Relaxed crystal structures

CsAu (P-62m), relaxed in r2SCAN+rVV10:
{"group": "P-62m", "cell": {"a": 7.838, "c": 4.501}, "sites": [["Au", "3f", 0.215, 0, 0], ["Cs", "3g", 0.6043, 0, 0.5]]}

CsAuSe (P63/mmc), relaxed in r2SCAN+rVV10:
{"group": "P6_3/mmc", "cell": {"a": 4.493, "c": 10.694}, "sites": [["Cs", "2a", 0, 0, 0], ["Au", "2c", "1/3", "2/3", 0.25], ["Se", "2d", "1/3", "2/3", 0.75]]}
